Relaxed structures: Pm-3m ScF3(110) on Fd-3m Si(100)

2 cells of ScF3(110) on 3 of Si(100), with [001] along [011]; the film is strained by +1.0% and −4.7% in the plane and −0.1% along its normal. The learned potential PET-MAD placed the film on the substrate, for up to three pairs of terminations. DFT then relaxed up to 6 Å on each side of the interface, with the rest of the substrate held and the rest of the film rigid, and the same atoms of each slab alone.

The interface (42 F, 6 H, 14 Sc and 51 Si atoms), relaxed in r2SCAN+rVV10:
113
Lattice="3.8403 0 0 0 11.5209 0 0 0 57.6" pbc="T T F"
H 1.923 1.66 6.677
H 1.923 5.5 6.677
H 1.923 9.34 6.677
H 1.915 3.691 7.826
H 1.915 7.531 7.826
H 1.915 11.371 7.826
Si 1.92 2.223 8.05
Si 1.92 6.063 8.05
Si 1.92 9.904 8.05
Si 3.839 1.896 9.341
Si 3.839 5.736 9.341
Si 3.839 9.576 9.341
Si 0 3.818 10.698
Si 0 7.658 10.698
Si 0 11.498 10.698
Si 1.92 0.002 12.054
Si 1.92 3.842 12.054
Si 1.92 7.683 12.054
Si 1.92 1.92 13.409
Si 1.92 5.76 13.409
Si 1.92 9.601 13.409
Si 0 1.92 14.766
Si 0 5.76 14.766
Si 0 9.601 14.766
Si 0 0 16.124
Si 0 3.84 16.124
Si 0 7.681 16.124
Si 1.92 0 17.482
Si 1.92 3.84 17.482
Si 1.92 7.681 17.482
Si 1.92 1.92 18.84
Si 1.92 5.76 18.84
Si 1.92 9.601 18.84
Si 0 1.92 20.197
Si 0 5.76 20.197
Si 0 9.601 20.197
Si 0 0 21.555
Si 0 3.84 21.555
Si 0 7.681 21.555
Si 1.92 0 22.913
Si 1.92 3.84 22.913
Si 1.92 7.681 22.913
Si 1.92 1.92 24.271
Si 1.92 5.76 24.271
Si 1.92 9.601 24.271
Si 0.019 1.936 25.603
Si 0.005 5.778 25.643
Si 0.001 9.568 25.665
Si 0.018 0.021 26.94
Si 0.14 3.843 26.969
Si 3.815 7.655 27.106
Si 1.941 0.171 28.295
Si 2.093 3.852 28.342
Si 1.877 7.563 28.563
Si 1.957 9.711 29.481
Si 2.763 5.657 29.745
Si 1.993 1.997 29.766
F 1.752 5.127 31.11
F 1.603 10.073 31.087
Sc 1.374 0.732 32.106
Sc 0.667 6.598 32.067
F 2.597 7.251 32.06
F 3.306 0.272 32.159
F 1.136 2.288 33.342
F 0.73 8.095 33.426
F 0.728 5.215 33.511
F 1.354 10.957 33.659
F 2.913 3.565 34.832
Sc 0.992 3.671 34.876
Sc 1.02 9.431 34.894
F 2.938 9.341 35.119
F 1.007 2.221 36.296
F 1.007 5.101 36.296
F 1.007 7.982 36.296
F 1.007 10.862 36.296
Sc 1.007 0.781 37.719
F 2.927 0.781 37.719
Sc 1.007 6.542 37.719
F 2.927 6.542 37.719
F 1.007 2.221 39.143
F 1.007 5.101 39.143
F 1.007 7.982 39.143
F 1.007 10.862 39.143
Sc 1.007 3.661 40.566
F 2.927 3.661 40.566
Sc 1.007 9.422 40.566
F 2.927 9.422 40.566
F 1.007 2.221 41.989
F 1.007 5.101 41.989
F 1.007 7.982 41.989
F 1.007 10.862 41.989
Sc 1.007 0.781 43.413
F 2.927 0.781 43.413
Sc 1.007 6.542 43.413
F 2.927 6.542 43.413
F 1.007 2.221 44.836
F 1.007 5.101 44.836
F 1.007 7.982 44.836
F 1.007 10.862 44.836
F 2.929 3.78 46.237
F 2.929 9.541 46.237
Sc 1.008 3.645 46.254
Sc 1.008 9.405 46.254
F 1.011 2.281 47.697
F 1.006 5.136 47.674
F 1.011 8.041 47.697
F 1.006 10.896 47.674
Sc 1.013 0.715 49.105
Sc 1.013 6.476 49.105
F 2.934 1.249 49.322
F 2.934 7.01 49.322
F 1.011 5.372 50.567
F 1.011 11.132 50.567

The strained slab of Pm-3m ScF3(110) alone (42 F and 14 Sc atoms), relaxed in r2SCAN+rVV10:
56
Lattice="3.8403 0 0 0 11.5209 0 0 0 33.6" pbc="T T F"
F 1.835 5.305 6.829
F 1.835 11.062 6.831
F 3.754 1.208 8.06
F 3.754 6.969 8.061
Sc 1.834 0.675 8.265
Sc 1.834 6.436 8.265
F 1.834 2.234 9.671
F 1.831 5.099 9.706
F 1.834 7.995 9.67
F 1.831 10.861 9.707
Sc 1.833 3.599 11.112
F 3.753 3.74 11.118
Sc 1.832 9.359 11.112
F 3.753 9.499 11.118
F 1.832 2.172 12.531
F 1.832 5.053 12.531
F 1.832 7.933 12.531
F 1.832 10.813 12.531
Sc 1.832 0.732 13.954
F 3.752 0.732 13.954
Sc 1.832 6.493 13.954
F 3.752 6.493 13.954
F 1.832 2.172 15.377
F 1.832 5.053 15.377
F 1.832 7.933 15.377
F 1.832 10.813 15.377
Sc 1.832 3.612 16.801
F 3.752 3.612 16.801
Sc 1.832 9.373 16.801
F 3.752 9.373 16.801
F 1.832 2.172 18.224
F 1.832 5.053 18.224
F 1.832 7.933 18.224
F 1.832 10.813 18.224
Sc 1.832 0.732 19.647
F 3.752 0.732 19.647
Sc 1.832 6.493 19.647
F 3.752 6.493 19.647
F 1.832 2.172 21.071
F 1.832 5.053 21.071
F 1.832 7.933 21.071
F 1.832 10.813 21.071
Sc 1.833 3.596 22.489
F 3.754 3.731 22.471
Sc 1.833 9.356 22.489
F 3.754 9.492 22.471
F 1.836 2.232 23.932
F 1.831 5.087 23.909
F 1.836 7.992 23.932
F 1.831 10.848 23.909
Sc 1.839 0.666 25.339
Sc 1.839 6.427 25.339
F 3.76 1.2 25.556
F 3.76 6.961 25.556
F 1.836 5.323 26.802
F 1.836 11.083 26.802
